Relaxed structures: P63/mmc Ti2AlC(0001) on F-43m CuI(110)

16 cells of Ti2AlC(0001) on 5 of CuI(110), with [11-20] along [001]; the film is strained by +0.1% and −1.9% in the plane and +0.6% along its normal. The learned potential PET-MAD placed the film on the substrate, for up to three pairs of terminations. DFT then relaxed up to 6 Å on each side of the interface, with the rest of the substrate held and the rest of the film rigid, and the same atoms of each slab alone.

The interface (32 Al, 32 C, 45 Cu, 45 I and 64 Ti atoms), relaxed in r2SCAN+rVV10:
218
Lattice="0 5.9851 0 -21.1607 0 0 0 0 44.8" pbc="T T F"
I -19.061 1.431 7.049
I -14.829 1.431 7.049
I -10.597 1.431 7.049
I -6.365 1.431 7.049
I -2.132 1.431 7.049
Cu -16.947 0.667 8.241
Cu -12.714 0.667 8.241
Cu -8.482 0.667 8.241
Cu -4.25 0.667 8.241
Cu -0.018 0.667 8.241
Cu -19.023 2.717 9.232
Cu -14.791 2.717 9.232
Cu -10.559 2.717 9.232
Cu -6.327 2.717 9.232
Cu -2.095 2.717 9.232
I -21.147 4.346 9.364
I -16.915 4.346 9.364
I -12.683 4.346 9.364
I -8.451 4.346 9.364
I -4.219 4.346 9.364
Cu -21.155 5.941 11.365
Cu -16.922 5.941 11.365
Cu -12.69 5.941 11.365
Cu -8.458 5.941 11.365
Cu -4.226 5.941 11.365
I -19.04 1.448 11.487
I -14.808 1.448 11.487
I -10.576 1.448 11.487
I -6.344 1.448 11.487
I -2.112 1.448 11.487
Cu -19.045 2.993 13.561
Cu -14.813 2.993 13.561
Cu -10.58 2.993 13.561
Cu -6.348 2.993 13.561
Cu -2.116 2.993 13.561
I -16.928 4.489 13.561
I -12.696 4.489 13.561
I -8.464 4.489 13.561
I -4.232 4.489 13.561
I 0 4.489 13.561
Cu -16.928 0 15.677
Cu -12.696 0 15.677
Cu -8.464 0 15.677
Cu -4.232 0 15.677
Cu 0 0 15.677
I -19.045 1.496 15.677
I -14.813 1.496 15.677
I -10.58 1.496 15.677
I -6.348 1.496 15.677
I -2.116 1.496 15.677
Cu -19.045 2.993 17.793
Cu -14.813 2.993 17.793
Cu -10.58 2.993 17.793
Cu -6.348 2.993 17.793
Cu -2.116 2.993 17.793
I -16.928 4.489 17.793
I -12.696 4.489 17.793
I -8.464 4.489 17.793
I -4.232 4.489 17.793
I 0 4.489 17.793
Cu -17.02 0.064 19.827
Cu -12.587 0.126 19.786
Cu -8.585 0.079 19.843
I -14.821 1.436 19.835
Cu -4.233 0.036 19.861
I -2.09 1.425 19.881
I -6.37 1.468 19.867
I -19.076 1.54 19.974
Cu -21.104 5.933 19.956
I -10.58 1.692 20.052
Cu -14.809 3.045 21.787
Cu -6.381 3.111 21.81
I -0.085 4.242 21.941
I -4.161 4.384 21.871
I -16.899 4.476 21.894
I -12.857 4.668 21.971
I -8.327 4.729 22.059
Cu -2.171 2.732 22.153
Cu -10.61 3.51 22.313
Cu -19 3.03 22.446
I -19.192 0.855 23.956
I -1.955 0.854 24.058
I -14.945 1.655 24.126
I -9.871 1.701 24.086
I -6.075 1.821 24.137
Cu -17.6 3.832 24.388
Cu -12.137 3.902 24.393
Cu -20.092 4.363 24.368
Cu -4.447 4.837 24.432
Cu -9.791 4.855 24.389
Ti -0.056 0.46 26.337
Ti -15.935 0.411 26.405
Ti -10.654 0.398 26.398
Ti -5.376 0.423 26.413
Ti -13.27 2.016 26.386
Ti -7.988 1.982 26.38
Ti -18.606 2.081 26.36
Ti -2.696 2.065 26.409
Ti -15.948 3.484 26.39
Ti -10.654 3.474 26.396
Ti -5.362 3.497 26.418
Ti -0.077 3.51 26.439
Ti -13.263 4.947 26.427
Ti -8.013 4.942 26.404
Ti -18.6 4.955 26.406
Ti -2.737 4.965 26.384
C -19.475 0.512 27.491
C -14.185 0.481 27.499
C -8.885 0.466 27.504
C -3.592 0.503 27.486
C -16.824 1.968 27.466
C -11.53 1.952 27.508
C -6.244 1.963 27.541
C -0.959 1.978 27.503
C -14.17 3.468 27.52
C -8.87 3.459 27.528
C -0.951 4.99 27.519
C -19.482 3.494 27.573
C -3.607 3.497 27.55
C -11.541 4.946 27.573
C -16.827 4.962 27.556
C -6.249 4.962 27.556
Ti -17.72 0.491 28.665
Ti -12.426 0.478 28.694
Ti -7.136 0.474 28.696
Ti -1.839 0.49 28.669
Ti -20.367 1.979 28.68
Ti -15.07 1.972 28.67
Ti -9.775 1.961 28.674
Ti -4.484 1.982 28.683
Ti -12.413 3.448 28.709
Ti -17.701 3.467 28.696
Ti -7.122 3.462 28.701
Ti -1.835 3.491 28.705
Ti -20.355 5.007 28.697
Ti -15.059 4.962 28.701
Ti -9.766 4.952 28.703
Ti -4.475 4.984 28.708
Al -15.964 0.481 30.965
Al -10.674 0.481 30.965
Al -5.384 0.481 30.965
Al -0.094 0.481 30.965
Al -18.609 1.977 30.965
Al -13.319 1.977 30.965
Al -8.029 1.977 30.965
Al -2.739 1.977 30.965
Al -15.964 3.474 30.965
Al -10.674 3.474 30.965
Al -5.384 3.474 30.965
Al -0.094 3.474 30.965
Al -18.609 4.97 30.965
Al -13.319 4.97 30.965
Al -8.029 4.97 30.965
Al -2.739 4.97 30.965
Ti -17.721 0.479 33.221
Ti -12.431 0.479 33.221
Ti -7.14 0.479 33.221
Ti -1.85 0.479 33.221
Ti -20.366 1.975 33.221
Ti -15.076 1.975 33.221
Ti -9.785 1.975 33.221
Ti -4.495 1.975 33.221
Ti -17.721 3.472 33.221
Ti -12.431 3.472 33.221
Ti -7.14 3.472 33.221
Ti -1.85 3.472 33.221
Ti -20.366 4.968 33.221
Ti -15.076 4.968 33.221
Ti -9.785 4.968 33.221
Ti -4.495 4.968 33.221
C -19.482 0.478 34.375
C -14.192 0.478 34.375
C -8.901 0.478 34.375
C -3.611 0.478 34.375
C -16.837 1.974 34.375
C -11.546 1.974 34.375
C -6.256 1.974 34.375
C -0.966 1.974 34.375
C -19.482 3.47 34.375
C -14.192 3.47 34.375
C -8.901 3.47 34.375
C -3.611 3.47 34.375
C -16.837 4.966 34.375
C -11.546 4.966 34.375
C -6.256 4.966 34.375
C -0.966 4.966 34.375
Ti -15.953 0.479 35.543
Ti -10.662 0.479 35.543
Ti -5.372 0.479 35.543
Ti -0.082 0.479 35.543
Ti -18.598 1.975 35.543
Ti -13.307 1.975 35.543
Ti -8.017 1.975 35.543
Ti -2.727 1.975 35.543
Ti -15.953 3.471 35.543
Ti -10.662 3.471 35.543
Ti -5.372 3.471 35.543
Ti -0.082 3.471 35.543
Ti -18.598 4.967 35.543
Ti -13.307 4.967 35.543
Ti -8.017 4.967 35.543
Ti -2.727 4.967 35.543
Al -17.696 0.477 37.787
Al -12.406 0.477 37.787
Al -7.116 0.477 37.787
Al -1.826 0.477 37.787
Al -20.341 1.974 37.787
Al -15.051 1.974 37.787
Al -9.761 1.974 37.787
Al -4.471 1.974 37.787
Al -17.696 3.47 37.787
Al -12.406 3.47 37.787
Al -7.116 3.47 37.787
Al -1.826 3.47 37.787
Al -20.341 4.966 37.787
Al -15.051 4.966 37.787
Al -9.761 4.966 37.787
Al -4.471 4.966 37.787

The strained slab of P63/mmc Ti2AlC(0001) alone (32 Al, 32 C and 64 Ti atoms), relaxed in r2SCAN+rVV10:
128
Lattice="0 5.9851 0 -21.1607 0 0 0 0 25.6" pbc="T T F"
Ti -15.928 0.462 7.095
Ti -10.638 0.462 7.095
Ti -5.348 0.462 7.095
Ti -0.057 0.462 7.095
Ti -18.573 1.958 7.095
Ti -13.282 1.958 7.095
Ti -7.992 1.958 7.095
Ti -2.702 1.958 7.095
Ti -15.928 3.455 7.095
Ti -10.638 3.454 7.095
Ti -5.348 3.454 7.095
Ti -0.057 3.454 7.095
Ti -18.573 4.951 7.095
Ti -13.283 4.951 7.095
Ti -7.992 4.951 7.095
Ti -2.702 4.951 7.095
C -19.459 0.462 8.228
C -14.169 0.462 8.227
C -8.879 0.462 8.228
C -3.589 0.462 8.228
C -16.814 1.958 8.228
C -11.524 1.958 8.228
C -6.234 1.958 8.228
C -0.944 1.958 8.228
C -19.459 3.454 8.228
C -14.169 3.454 8.228
C -8.879 3.454 8.228
C -3.589 3.454 8.228
C -16.814 4.951 8.228
C -11.524 4.951 8.228
C -6.234 4.951 8.228
C -0.944 4.951 8.228
Ti -17.698 0.462 9.406
Ti -12.408 0.462 9.406
Ti -7.118 0.462 9.406
Ti -1.828 0.462 9.406
Ti -20.343 1.958 9.406
Ti -15.053 1.958 9.406
Ti -9.763 1.958 9.406
Ti -4.473 1.958 9.406
Ti -17.698 3.454 9.406
Ti -12.408 3.455 9.406
Ti -7.118 3.454 9.406
Ti -1.828 3.455 9.406
Ti -20.343 4.951 9.406
Ti -15.053 4.951 9.406
Ti -9.763 4.951 9.406
Ti -4.473 4.951 9.406
Al -15.952 0.462 11.682
Al -10.661 0.462 11.682
Al -5.371 0.462 11.682
Al -0.081 0.462 11.682
Al -18.597 1.959 11.682
Al -13.307 1.959 11.682
Al -8.016 1.959 11.682
Al -2.726 1.959 11.682
Al -15.952 3.455 11.682
Al -10.661 3.455 11.682
Al -5.371 3.455 11.682
Al -0.081 3.455 11.682
Al -18.597 4.951 11.682
Al -13.307 4.951 11.682
Al -8.016 4.951 11.682
Al -2.726 4.951 11.682
Ti -17.708 0.46 13.937
Ti -12.418 0.46 13.937
Ti -7.128 0.46 13.937
Ti -1.837 0.46 13.937
Ti -20.353 1.957 13.937
Ti -15.063 1.957 13.937
Ti -9.773 1.957 13.937
Ti -4.482 1.957 13.937
Ti -17.708 3.453 13.937
Ti -12.418 3.453 13.937
Ti -7.128 3.453 13.937
Ti -1.837 3.453 13.937
Ti -20.353 4.949 13.937
Ti -15.063 4.949 13.937
Ti -9.773 4.949 13.937
Ti -4.482 4.949 13.937
C -19.469 0.459 15.092
C -14.179 0.459 15.092
C -8.889 0.459 15.092
C -3.599 0.459 15.092
C -16.824 1.955 15.092
C -11.534 1.955 15.092
C -6.244 1.955 15.092
C -0.953 1.955 15.092
C -19.469 3.452 15.092
C -14.179 3.452 15.092
C -8.889 3.452 15.092
C -3.599 3.452 15.092
C -16.824 4.948 15.092
C -11.534 4.948 15.092
C -6.244 4.948 15.092
C -0.953 4.948 15.092
Ti -15.94 0.46 16.26
Ti -10.65 0.46 16.26
Ti -5.36 0.46 16.26
Ti -0.069 0.46 16.26
Ti -18.585 1.956 16.26
Ti -13.295 1.956 16.26
Ti -8.005 1.956 16.26
Ti -2.714 1.956 16.26
Ti -15.94 3.453 16.26
Ti -10.65 3.453 16.26
Ti -5.36 3.453 16.26
Ti -0.069 3.453 16.26
Ti -18.585 4.949 16.26
Ti -13.295 4.949 16.26
Ti -8.005 4.949 16.26
Ti -2.714 4.949 16.26
Al -17.683 0.459 18.504
Al -12.393 0.459 18.504
Al -7.103 0.459 18.504
Al -1.813 0.459 18.504
Al -20.328 1.955 18.504
Al -15.038 1.955 18.504
Al -9.748 1.955 18.504
Al -4.458 1.955 18.504
Al -17.683 3.451 18.504
Al -12.393 3.451 18.504
Al -7.103 3.451 18.504
Al -1.813 3.451 18.504
Al -20.328 4.948 18.504
Al -15.038 4.948 18.504
Al -9.748 4.948 18.504
Al -4.458 4.948 18.504

The interface (32 Al, 32 C, 45 Cu, 45 I and 64 Ti atoms), relaxed in r2SCAN+rVV10:
218
Lattice="0 5.9851 0 -21.1607 0 0 0 0 44.8" pbc="T T F"
I -19.061 1.431 7.014
I -14.829 1.431 7.014
I -10.597 1.431 7.014
I -6.365 1.431 7.014
I -2.132 1.431 7.014
Cu -16.947 0.667 8.205
Cu -12.714 0.667 8.205
Cu -8.482 0.667 8.205
Cu -4.25 0.667 8.205
Cu -0.018 0.667 8.205
Cu -19.023 2.717 9.196
Cu -14.791 2.717 9.196
Cu -10.559 2.717 9.196
Cu -6.327 2.717 9.196
Cu -2.095 2.717 9.196
I -21.147 4.346 9.328
I -16.915 4.346 9.328
I -12.683 4.346 9.328
I -8.451 4.346 9.328
I -4.219 4.346 9.328
Cu -21.155 5.941 11.329
Cu -16.922 5.941 11.329
Cu -12.69 5.941 11.329
Cu -8.458 5.941 11.329
Cu -4.226 5.941 11.329
I -19.04 1.448 11.451
I -14.808 1.448 11.451
I -10.576 1.448 11.451
I -6.344 1.448 11.451
I -2.112 1.448 11.451
Cu -19.045 2.993 13.525
Cu -14.813 2.993 13.525
Cu -10.58 2.993 13.525
Cu -6.348 2.993 13.525
Cu -2.116 2.993 13.525
I -16.928 4.489 13.525
I -12.696 4.489 13.525
I -8.464 4.489 13.525
I -4.232 4.489 13.525
I 0 4.489 13.525
Cu -16.928 0 15.642
Cu -12.696 0 15.642
Cu -8.464 0 15.642
Cu -4.232 0 15.642
Cu 0 0 15.642
I -19.045 1.496 15.642
I -14.813 1.496 15.642
I -10.58 1.496 15.642
I -6.348 1.496 15.642
I -2.116 1.496 15.642
Cu -19.045 2.993 17.758
Cu -14.813 2.993 17.758
Cu -10.58 2.993 17.758
Cu -6.348 2.993 17.758
Cu -2.116 2.993 17.758
I -16.928 4.489 17.758
I -12.696 4.489 17.758
I -8.464 4.489 17.758
I -4.232 4.489 17.758
I 0 4.489 17.758
I -14.801 1.417 19.782
I -6.362 1.421 19.776
I -19.063 1.478 19.816
I -2.093 1.511 19.842
Cu -16.936 0.001 19.871
Cu -4.21 0.018 19.863
I -10.583 1.532 19.915
Cu -12.609 5.966 19.897
Cu -8.555 5.969 19.901
Cu -0.008 5.954 19.896
Cu -6.185 2.968 21.812
Cu -19.14 3.15 21.753
Cu -2.109 3.132 21.842
Cu -14.952 2.914 21.868
I -12.804 4.333 21.947
I -8.372 4.337 21.949
I -16.96 4.488 21.982
I -4.218 4.566 22.011
I -0.018 4.622 22.137
Cu -10.609 3.267 22.783
I -10.602 0.914 23.765
I -14.751 1.212 23.763
I -6.36 1.319 23.77
I -2.325 1.528 23.841
I -18.859 1.557 23.785
Cu -9.208 4.3 24.546
Cu -16.806 5.512 24.503
Cu -12.055 4.149 24.626
Cu -4.339 5.628 24.603
Cu -20.305 5.478 24.684
Al -15.914 0.923 26.446
Al -10.615 0.997 26.444
Al -2.664 2.492 26.432
Al -13.294 2.602 26.389
Al -8.04 2.658 26.41
Al -0.046 3.984 26.418
Al -15.893 4.063 26.411
Al -5.218 4.052 26.414
Al -18.376 5.37 26.436
Al -13.282 5.447 26.438
Al -7.99 5.439 26.448
Al -0.106 0.955 26.509
Al -5.406 1.089 26.451
Al -18.605 2.486 26.469
Al -10.528 3.966 26.484
Al -2.645 5.394 26.455
Ti -17.661 0.975 28.649
Ti -12.364 1.005 28.591
Ti -7.073 1.001 28.606
Ti -1.787 0.982 28.637
Ti -20.306 2.486 28.637
Ti -15.004 2.501 28.608
Ti -4.409 2.51 28.61
Ti -9.715 2.5 28.658
Ti -17.655 3.971 28.688
Ti -12.355 3.995 28.71
Ti -7.046 4 28.66
Ti -1.77 3.986 28.651
Ti -20.283 5.475 28.699
Ti -15.005 5.477 28.663
Ti -9.716 5.48 28.672
Ti -4.42 5.505 28.701
C -19.413 0.993 29.831
C -14.12 1.002 29.794
C -8.827 1 29.808
C -3.539 1.01 29.83
C -16.762 2.478 29.808
C -11.476 2.489 29.826
C -6.177 2.495 29.799
C -0.899 2.485 29.818
C -19.416 3.973 29.839
C -14.122 3.985 29.828
C -8.82 3.992 29.835
C -3.537 3.994 29.831
C -16.767 5.476 29.835
C -11.48 5.499 29.827
C -6.185 5.498 29.825
C -0.892 5.478 29.83
Ti -15.875 0.996 30.964
Ti -10.591 1.001 30.972
Ti -5.3 1.012 30.972
Ti -0.013 0.995 30.977
Ti -18.523 2.479 30.979
Ti -13.238 2.482 30.967
Ti -7.936 2.49 30.963
Ti -2.653 2.494 30.973
Ti -15.879 3.975 30.969
Ti -10.589 3.991 30.978
Ti -5.3 3.986 30.97
Ti -0.014 3.976 30.977
Ti -18.525 5.481 30.983
Ti -13.238 5.499 30.97
Ti -7.942 5.496 30.969
Ti -2.651 5.49 30.977
Al -17.627 0.996 33.258
Al -12.337 0.996 33.258
Al -7.047 0.996 33.258
Al -1.757 0.996 33.258
Al -20.272 2.492 33.258
Al -14.982 2.492 33.258
Al -9.692 2.492 33.258
Al -4.402 2.492 33.258
Al -17.627 3.989 33.258
Al -12.337 3.989 33.258
Al -7.047 3.989 33.258
Al -1.757 3.989 33.258
Al -20.272 5.485 33.258
Al -14.982 5.485 33.258
Al -9.692 5.485 33.258
Al -4.402 5.485 33.258
Ti -15.87 0.995 35.523
Ti -10.58 0.995 35.523
Ti -5.29 0.995 35.523
Ti 0 0.995 35.523
Ti -18.515 2.491 35.523
Ti -13.225 2.491 35.523
Ti -7.935 2.491 35.523
Ti -2.645 2.491 35.523
Ti -15.87 3.987 35.523
Ti -10.58 3.987 35.523
Ti -5.29 3.987 35.523
Ti 0 3.987 35.523
Ti -18.515 5.483 35.523
Ti -13.225 5.483 35.523
Ti -7.935 5.483 35.523
Ti -2.645 5.483 35.523
C -19.401 0.994 36.677
C -14.111 0.994 36.677
C -8.821 0.994 36.677
C -3.53 0.994 36.677
C -16.756 2.49 36.677
C -11.466 2.49 36.677
C -6.176 2.49 36.677
C -0.885 2.49 36.677
C -19.401 3.986 36.677
C -14.111 3.986 36.677
C -8.821 3.986 36.677
C -3.53 3.986 36.677
C -16.756 5.483 36.677
C -11.466 5.483 36.677
C -6.176 5.483 36.677
C -0.885 5.483 36.677
Ti -17.641 0.993 37.844
Ti -12.351 0.993 37.844
Ti -7.061 0.993 37.844
Ti -1.77 0.993 37.844
Ti -20.286 2.49 37.844
Ti -14.996 2.49 37.844
Ti -9.706 2.49 37.844
Ti -4.416 2.49 37.844
Ti -17.641 3.986 37.844
Ti -12.351 3.986 37.844
Ti -7.061 3.986 37.844
Ti -1.77 3.986 37.844
Ti -20.286 5.482 37.844
Ti -14.996 5.482 37.844
Ti -9.706 5.482 37.844
Ti -4.416 5.482 37.844

The strained slab of P63/mmc Ti2AlC(0001) alone (32 Al, 32 C and 64 Ti atoms), relaxed in r2SCAN+rVV10:
128
Lattice="0 5.9851 0 -21.1607 0 0 0 0 25.6" pbc="T T F"
Al -15.897 0.995 7.087
Al -10.607 0.995 7.087
Al -5.317 0.995 7.087
Al -0.027 0.995 7.087
Al -18.542 2.492 7.087
Al -13.252 2.492 7.087
Al -7.962 2.492 7.087
Al -2.671 2.492 7.087
Al -15.897 3.988 7.087
Al -10.607 3.988 7.087
Al -5.316 3.988 7.087
Al -0.026 3.987 7.086
Al -18.542 5.484 7.087
Al -13.252 5.484 7.087
Al -7.962 5.484 7.087
Al -2.671 5.484 7.087
Ti -17.65 0.995 9.324
Ti -12.359 0.995 9.324
Ti -7.069 0.995 9.325
Ti -1.779 0.995 9.325
Ti -20.295 2.491 9.324
Ti -15.004 2.491 9.325
Ti -9.714 2.491 9.324
Ti -4.424 2.491 9.325
Ti -17.649 3.987 9.324
Ti -12.359 3.987 9.325
Ti -7.069 3.987 9.325
Ti -1.779 3.987 9.325
Ti -20.295 5.484 9.324
Ti -15.004 5.484 9.325
Ti -9.714 5.484 9.324
Ti -4.424 5.484 9.325
C -19.412 0.995 10.492
C -14.122 0.995 10.492
C -8.832 0.995 10.492
C -3.541 0.995 10.492
C -16.767 2.491 10.492
C -11.477 2.491 10.492
C -6.186 2.491 10.492
C -0.896 2.491 10.492
C -19.412 3.987 10.492
C -14.122 3.987 10.492
C -8.832 3.987 10.492
C -3.541 3.987 10.492
C -16.767 5.484 10.492
C -11.477 5.484 10.492
C -6.186 5.484 10.492
C -0.896 5.484 10.492
Ti -15.883 0.995 11.639
Ti -10.592 0.995 11.639
Ti -5.302 0.995 11.639
Ti -0.012 0.995 11.639
Ti -18.528 2.491 11.639
Ti -13.237 2.491 11.639
Ti -7.947 2.491 11.639
Ti -2.657 2.491 11.639
Ti -15.883 3.987 11.639
Ti -10.592 3.987 11.639
Ti -5.302 3.987 11.639
Ti -0.012 3.987 11.639
Ti -18.528 5.484 11.639
Ti -13.237 5.484 11.639
Ti -7.947 5.484 11.639
Ti -2.657 5.484 11.639
Al -17.635 0.995 13.92
Al -12.345 0.995 13.92
Al -7.055 0.995 13.92
Al -1.765 0.995 13.92
Al -20.28 2.491 13.92
Al -14.99 2.491 13.92
Al -9.7 2.491 13.92
Al -4.41 2.491 13.92
Al -17.635 3.987 13.92
Al -12.345 3.987 13.92
Al -7.055 3.987 13.92
Al -1.765 3.987 13.92
Al -20.28 5.483 13.92
Al -14.99 5.483 13.92
Al -9.7 5.483 13.92
Al -4.41 5.483 13.92
Ti -15.878 0.993 16.185
Ti -10.588 0.993 16.185
Ti -5.298 0.993 16.185
Ti -0.008 0.993 16.185
Ti -18.523 2.489 16.185
Ti -13.233 2.489 16.185
Ti -7.943 2.489 16.185
Ti -2.653 2.489 16.185
Ti -15.878 3.986 16.185
Ti -10.588 3.986 16.185
Ti -5.298 3.986 16.185
Ti -0.008 3.986 16.185
Ti -18.523 5.482 16.185
Ti -13.233 5.482 16.185
Ti -7.943 5.482 16.185
Ti -2.653 5.482 16.185
C -19.409 0.992 17.339
C -14.119 0.992 17.339
C -8.829 0.992 17.339
C -3.539 0.992 17.339
C -16.764 2.489 17.339
C -11.474 2.489 17.339
C -6.184 2.489 17.339
C -0.893 2.489 17.339
C -19.409 3.985 17.339
C -14.119 3.985 17.339
C -8.829 3.985 17.339
C -3.539 3.985 17.339
C -16.764 5.481 17.339
C -11.474 5.481 17.339
C -6.184 5.481 17.339
C -0.893 5.481 17.339
Ti -17.649 0.992 18.506
Ti -12.359 0.992 18.506
Ti -7.069 0.992 18.506
Ti -1.778 0.992 18.506
Ti -20.294 2.488 18.506
Ti -15.004 2.488 18.506
Ti -9.714 2.488 18.506
Ti -4.424 2.488 18.506
Ti -17.649 3.984 18.506
Ti -12.359 3.984 18.506
Ti -7.069 3.984 18.506
Ti -1.778 3.984 18.506
Ti -20.294 5.481 18.506
Ti -15.004 5.481 18.506
Ti -9.714 5.481 18.506
Ti -4.424 5.481 18.506
